Relaxed structures: Im-3m Na(100) on Fm-3m TiN(100)

1 cell of Na(100) on 2 of TiN(100), with [010] along [001]; the film is strained by +1.2% and +1.2% in the plane and −1.0% along its normal. The learned potential PET-MAD placed the film on the substrate, for up to three pairs of terminations. DFT then relaxed up to 6 Å on each side of the interface, with the rest of the substrate held and the rest of the film rigid, and the same atoms of each slab alone.

The interface (N12Na6Ti12), relaxed in r2SCAN+rVV10:
30
Lattice="2.9929 2.9929 0 -2.9929 2.9929 0 0 0 38.4" pbc="T T F"
N -2.991 2.993 7.499
N 0.001 2.993 7.499
Ti -1.496 4.487 7.682
Ti 1.497 4.487 7.682
Ti -0.002 2.991 9.683
Ti 2.991 2.991 9.683
N -1.497 4.488 9.662
N 1.496 4.488 9.662
Ti 1.494 1.496 11.763
N 0 2.992 11.792
Ti 1.494 4.489 11.763
N 0 5.984 11.792
N 1.494 1.496 13.857
Ti -0.002 2.992 13.915
Ti 2.991 2.992 13.915
N 1.494 4.489 13.862
Ti 1.494 1.496 15.968
N -0.002 2.992 16.029
N 2.991 2.992 16.029
Ti 1.494 4.488 15.973
Ti -0.002 2.991 18.008
Ti 2.991 2.992 18.008
N 1.494 1.495 18.136
N 1.494 4.488 18.187
Na 1.489 4.481 20.672
Na -1.506 4.476 22.607
Na 1.485 4.47 24.869
Na -1.509 4.467 27.163
Na 1.472 4.453 29.223
Na -1.521 4.457 31.291

The strained slab of Im-3m Na(100) alone (Na6), relaxed in r2SCAN+rVV10:
6
Lattice="2.9929 2.9929 0 -2.9929 2.9929 0 0 0 24" pbc="T T F"
Na 1.479 4.463 6.582
Na -1.514 4.462 8.697
Na 1.479 4.46 10.845
Na -1.513 4.458 13.026
Na 1.468 4.444 15.086
Na -1.525 4.448 17.154
